Relaxed point defects in MoNi2Rh (Pmm2)

Each is one defect in a periodic cell, named by the atoms that it adds and removes. Nearby atoms may have rearranged, and its site needn't be the most stable one. Unless it was free, the lattice is the bulk crystal's, which may come from another functional.

One interstitial Be atom (BeMo16Ni32Rh16), relaxed in r2SCAN with the lattice free:
65
Lattice="-8.3645 -5.2915 0 -8.3645 5.2915 0 0 5.2915 -9.138" pbc="T T T"
Mo -8.376 0.043 -9.096
Mo -8.376 5.242 -9.096
Ni -8.376 7.934 -8.78
Mo -10.475 2.643 -7.717
Mo -6.277 2.643 -7.717
Ni -14.634 5.288 -7.661
Ni -10.483 5.289 -7.661
Ni -6.269 5.289 -7.661
Ni -2.118 5.288 -7.661
Mo -10.508 7.934 -7.666
Mo -6.245 7.934 -7.666
Ni -8.376 -1.239 -6.875
Ni -8.376 1.332 -6.938
Ni -12.539 3.986 -6.949
Ni -8.376 3.953 -6.938
Ni -4.213 3.986 -6.949
Ni -8.376 6.525 -6.875
Ni -12.578 6.591 -6.949
Ni -4.175 6.591 -6.949
Rh -10.457 1.329 -5.404
Rh -6.295 1.329 -5.404
Rh -14.621 3.954 -5.408
Rh -10.457 3.957 -5.404
Rh -6.295 3.957 -5.404
Rh -2.131 3.954 -5.408
Rh -10.496 6.622 -5.408
Rh -6.257 6.622 -5.408
Mo -8.376 -0.048 -4.627
Mo -4.194 -0.003 -4.576
Ni -12.526 2.643 -4.564
Ni -4.227 2.643 -4.564
Mo -8.376 5.333 -4.627
Mo -4.194 5.288 -4.576
Ni -8.376 7.934 -4.616
Ni -8.376 2.643 -4.453
Ni -10.511 -0.051 -3.104
Ni -6.241 -0.051 -3.104
Mo -14.623 2.643 -3.145
Mo -10.457 2.643 -3.129
Mo -6.295 2.643 -3.129
Mo -2.13 2.643 -3.145
Ni -10.511 5.337 -3.104
Ni -6.241 5.337 -3.104
Ni -8.376 0.903 -2.461
Ni -8.376 4.383 -2.461
Ni -8.376 -3.87 -2.395
Ni -8.376 -1.427 -2.395
Ni -12.527 1.304 -2.358
Ni -4.225 1.304 -2.358
Ni -12.527 3.981 -2.358
Ni -4.225 3.981 -2.358
Be -8.376 2.643 -1.601
Rh -10.472 -1.328 -0.84
Rh -6.28 -1.328 -0.84
Rh -14.645 1.321 -0.84
Rh -10.387 1.333 -0.84
Rh -6.365 1.333 -0.84
Rh -2.108 1.321 -0.84
Rh -10.387 3.952 -0.84
Rh -6.365 3.952 -0.84
Ni -8.376 -2.649 -0.002
Mo -12.558 -0.003 -0.013
Mo -4.194 -0.003 -0.013
Ni -12.532 2.643 -0.025
Ni -4.22 2.643 -0.025
